Relaxed crystal structures

Na15Sc7Ir8O30 (C2/m), relaxed in HSE06:
{"group": "C2/m", "cell": {"a": 16.438, "b": 9.36, "c": 8.94, "beta": 102.39}, "sites": [["Sc", "2a", 0, 0, 0], ["Sc", "4g", 0, 0.3325, 0], ["Sc", "4i", 0.6013, 0, 0.7941], ["Sc", "4i", 0.1997, 0, 0.6029], ["Ir", "8j", 0.0977, 0.1683, 0.8038], ["Ir", "8j", 0.1999, 0.333, 0.5999], ["Na", "2c", 0, 0, 0.5], ["Na", "4h", 0, 0.3295, 0.5], ["Na", "4i", 0.6014, 0, 0.3028], ["Na", "8j", 0.1009, 0.1707, 0.3045], ["Na", "4i", 0.1989, 0, 0.1026], ["Na", "8j", 0.2016, 0.3291, 0.0985], ["O", "4i", 0.988, 0, 0.2317], ["O", "8j", 0.99, 0.3366, 0.2327], ["O", "4i", 0.5895, 0, 0.0262], ["O", "8j", 0.0887, 0.1667, 0.0363], ["O", "4i", 0.1835, 0, 0.8334], ["O", "8j", 0.188, 0.3291, 0.8275], ["O", "4i", 0.7865, 0, 0.6276], ["O", "8j", 0.2878, 0.1686, 0.6284], ["O", "4i", 0.386, 0, 0.435], ["O", "8j", 0.3887, 0.3309, 0.4229]]}

K15Sc7Ir8O30 (C2/m), relaxed in HSE06:
{"group": "C2/m", "cell": {"a": 17.499, "b": 9.61, "c": 9.465, "beta": 98.43}, "sites": [["Sc", "2a", 0, 0, 0], ["Sc", "4g", 0, 0.3326, 0], ["Sc", "4i", 0.5995, 0, 0.7987], ["Sc", "4i", 0.1991, 0, 0.6023], ["Ir", "8j", 0.098, 0.1679, 0.803], ["Ir", "8j", 0.1995, 0.3332, 0.6002], ["K", "2c", 0, 0, 0.5], ["K", "4h", 0, 0.3299, 0.5], ["K", "4i", 0.6032, 0, 0.3076], ["K", "8j", 0.1017, 0.1693, 0.3053], ["K", "4i", 0.2006, 0, 0.1024], ["K", "8j", 0.2031, 0.3289, 0.1006], ["O", "4i", 0.9798, 0, 0.216], ["O", "8j", 0.9827, 0.3359, 0.2179], ["O", "4i", 0.5828, 0, 0.0168], ["O", "8j", 0.0811, 0.1668, 0.0219], ["O", "4i", 0.1759, 0, 0.8185], ["O", "8j", 0.1789, 0.3305, 0.8128], ["O", "4i", 0.7781, 0, 0.6137], ["O", "8j", 0.2791, 0.1684, 0.6133], ["O", "4i", 0.3782, 0, 0.4163], ["O", "8j", 0.3809, 0.3312, 0.4096]]}

Cu15Sc7Ir8O30 (C2/m), relaxed in HSE06:
{"group": "C2/m", "cell": {"a": 17.098, "b": 9.487, "c": 9.197, "beta": 99.02}, "sites": [["Sc", "2a", 0, 0, 0], ["Sc", "4g", 0, 0.3328, 0], ["Sc", "4i", 0.6034, 0, 0.7948], ["Sc", "4i", 0.1998, 0, 0.6031], ["Ir", "8j", 0.0989, 0.1673, 0.8016], ["Ir", "8j", 0.2001, 0.3334, 0.5992], ["Cu", "2c", 0, 0, 0.5], ["Cu", "4h", 0, 0.3202, 0.5], ["Cu", "4i", 0.5967, 0, 0.3047], ["Cu", "8j", 0.1005, 0.17, 0.3024], ["Cu", "4i", 0.1986, 0, 0.1015], ["Cu", "8j", 0.2033, 0.3242, 0.0955], ["O", "4i", 0.1156, 0, 0.9475], ["O", "8j", 0.1166, 0.334, 0.9502], ["O", "4i", 0.7184, 0, 0.7443], ["O", "8j", 0.2124, 0.1719, 0.7522], ["O", "4i", 0.3156, 0, 0.5487], ["O", "8j", 0.3136, 0.331, 0.5492], ["O", "4i", 0.9168, 0, 0.3442], ["O", "8j", 0.4138, 0.1727, 0.3523], ["O", "4i", 0.5124, 0, 0.1528], ["O", "8j", 0.5164, 0.3335, 0.1519]]}

Rb15Sc7Ir8O30 (C2/m), relaxed in HSE06:
{"group": "C2/m", "cell": {"a": 17.974, "b": 9.779, "c": 9.708, "beta": 97.41}, "sites": [["Sc", "2a", 0, 0, 0], ["Sc", "4g", 0, 0.335, 0], ["Ir", "4i", 0.5973, 0, 0.8027], ["Ir", "4i", 0.1986, 0, 0.6013], ["Sc", "8j", 0.0979, 0.1666, 0.8025], ["Ir", "8j", 0.1989, 0.3335, 0.601], ["Rb", "2c", 0, 0, 0.5], ["Rb", "4h", 0, 0.3373, 0.5], ["Rb", "4i", 0.6055, 0, 0.3122], ["Rb", "8j", 0.1084, 0.1668, 0.3124], ["Rb", "4i", 0.2078, 0, 0.1134], ["Rb", "8j", 0.2025, 0.3348, 0.1058], ["O", "4i", 0.9809, 0, 0.2139], ["O", "8j", 0.9808, 0.3323, 0.2124], ["O", "4i", 0.5782, 0, 0.0161], ["O", "8j", 0.0795, 0.1665, 0.0128], ["O", "4i", 0.176, 0, 0.8126], ["O", "8j", 0.1739, 0.3367, 0.8078], ["O", "4i", 0.7721, 0, 0.6009], ["O", "8j", 0.2715, 0.1664, 0.6015], ["O", "4i", 0.3742, 0, 0.3991], ["O", "8j", 0.3756, 0.3328, 0.4072]]}

CuScSi2O6 (C2/c), relaxed in HSE06:
{"group": "C2/c", "cell": {"a": 9.839, "b": 9.257, "c": 5.337, "beta": 110.69}, "sites": [["Cu", "4e", 0, 0.2565, 0.25], ["Sc", "4e", 0, 0.8905, 0.25], ["Si", "8f", 0.3055, 0.081, 0.2687], ["O", "8f", 0.1281, 0.0687, 0.1471], ["O", "8f", 0.3753, 0.2396, 0.3526], ["O", "8f", 0.3605, 0.021, 0.0338]]}

K15Sc7Ir8O30 (C2/m), relaxed in HSE06:
{"group": "C2/m", "cell": {"a": 23.459, "b": 3.236, "c": 21.275, "beta": 101.33}, "sites": [["Sc", "2a", 0, 0, 0], ["Sc", "4i", 0.467, 0, 0.8672], ["Sc", "4i", 0.9339, 0, 0.7346], ["Sc", "4i", 0.4009, 0, 0.6026], ["Ir", "4i", 0.8672, 0, 0.4716], ["Ir", "4i", 0.3337, 0, 0.3371], ["Ir", "4i", 0.8003, 0, 0.202], ["Ir", "4i", 0.2668, 0, 0.0673], ["K", "2d", 0, 0.5, 0.5], ["K", "4i", 0.9605, 0, 0.3688], ["K", "4i", 0.4279, 0, 0.2349], ["K", "4i", 0.8947, 0, 0.1008], ["K", "4i", 0.3614, 0, 0.9669], ["K", "4i", 0.828, 0, 0.833], ["K", "4i", 0.2944, 0, 0.6993], ["K", "4i", 0.7626, 0, 0.5654], ["O", "4i", 0.0671, 0, 0.0846], ["O", "4i", 0.534, 0, 0.9516], ["O", "4i", 1.001, 0, 0.8186], ["O", "4i", 0.4679, 0, 0.6858], ["O", "4i", 0.9341, 0, 0.5551], ["O", "4i", 0.3944, 0, 0.423], ["O", "4i", 0.8602, 0, 0.2883], ["O", "4i", 0.3268, 0, 0.1534], ["O", "4i", 0.7933, 0, 0.0188], ["O", "4i", 0.2598, 0, 0.8843], ["O", "4i", 0.7263, 0, 0.7496], ["O", "4i", 0.1933, 0, 0.6146], ["O", "4i", 0.6642, 0, 0.4826], ["O", "4i", 0.1337, 0, 0.3499], ["O", "4i", 0.6001, 0, 0.2175]]}

K15Sc7Ir8O30 (Cm), relaxed in HSE06:
{"group": "Cm", "cell": {"a": 24.004, "b": 3.219, "c": 21.2, "beta": 101.98}, "sites": [["Sc", "2a", 0, 0, 0], ["Sc", "2a", 0.4665, 0, 0.8667], ["Sc", "2a", 0.9329, 0, 0.7334], ["Sc", "2a", 0.3984, 0, 0.6005], ["Ir", "2a", 0.8645, 0, 0.4708], ["Ir", "2a", 0.3314, 0, 0.3368], ["Ir", "2a", 0.7982, 0, 0.202], ["Ir", "2a", 0.2646, 0, 0.0674], ["Ir", "2a", 0.7307, 0, 0.9329], ["Ir", "2a", 0.1967, 0, 0.7983], ["Ir", "2a", 0.6625, 0, 0.6636], ["Ir", "2a", 0.1293, 0, 0.5294], ["Sc", "2a", 0.6002, 0, 0.3995], ["Sc", "2a", 0.0666, 0, 0.2665], ["Sc", "2a", 0.5334, 0, 0.1333], ["K", "2a", 0.1287, 0, 0.9882], ["K", "2a", 0.595, 0, 0.8542], ["K", "2a", 0.0612, 0, 0.7205], ["K", "2a", 0.5279, 0, 0.5883], ["K", "2a", 0.988, 0, 0.4577], ["K", "2a", 0.4542, 0, 0.3241], ["K", "2a", 0.921, 0, 0.1899], ["K", "2a", 0.3875, 0, 0.0561], ["K", "2a", 0.8539, 0, 0.9224], ["K", "2a", 0.3202, 0, 0.7889], ["K", "2a", 0.7858, 0, 0.6554], ["K", "2a", 0.2546, 0, 0.5209], ["K", "2a", 0.7297, 0, 0.3892], ["K", "2a", 0.1957, 0, 0.2559], ["K", "2a", 0.6624, 0, 0.1222], ["O", "2a", 0.0213, 0, 0.907], ["O", "2a", 0.4878, 0, 0.7736], ["O", "2a", 0.9539, 0, 0.6399], ["O", "2a", 0.4176, 0, 0.5071], ["O", "2a", 0.8811, 0, 0.3783], ["O", "2a", 0.3479, 0, 0.2437], ["O", "2a", 0.8144, 0, 0.1088], ["O", "2a", 0.2806, 0, 0.9742], ["O", "2a", 0.7466, 0, 0.8397], ["O", "2a", 0.2123, 0, 0.7051], ["O", "2a", 0.6792, 0, 0.5709], ["O", "2a", 0.1544, 0, 0.4388], ["O", "2a", 0.6217, 0, 0.3068], ["O", "2a", 0.0882, 0, 0.1737], ["O", "2a", 0.5548, 0, 0.0404], ["O", "2a", 0.9772, 0, 0.093], ["O", "2a", 0.4437, 0, 0.9597], ["O", "2a", 0.9102, 0, 0.8264], ["O", "2a", 0.3766, 0, 0.6936], ["O", "2a", 0.8426, 0, 0.5632], ["O", "2a", 0.3152, 0, 0.4297], ["O", "2a", 0.7828, 0, 0.2947], ["O", "2a", 0.2495, 0, 0.1604], ["O", "2a", 0.7158, 0, 0.0259], ["O", "2a", 0.1819, 0, 0.8915], ["O", "2a", 0.6478, 0, 0.7571], ["O", "2a", 0.1135, 0, 0.6222], ["O", "2a", 0.5773, 0, 0.4909], ["O", "2a", 0.0438, 0, 0.3594], ["O", "2a", 0.5105, 0, 0.2263]]}
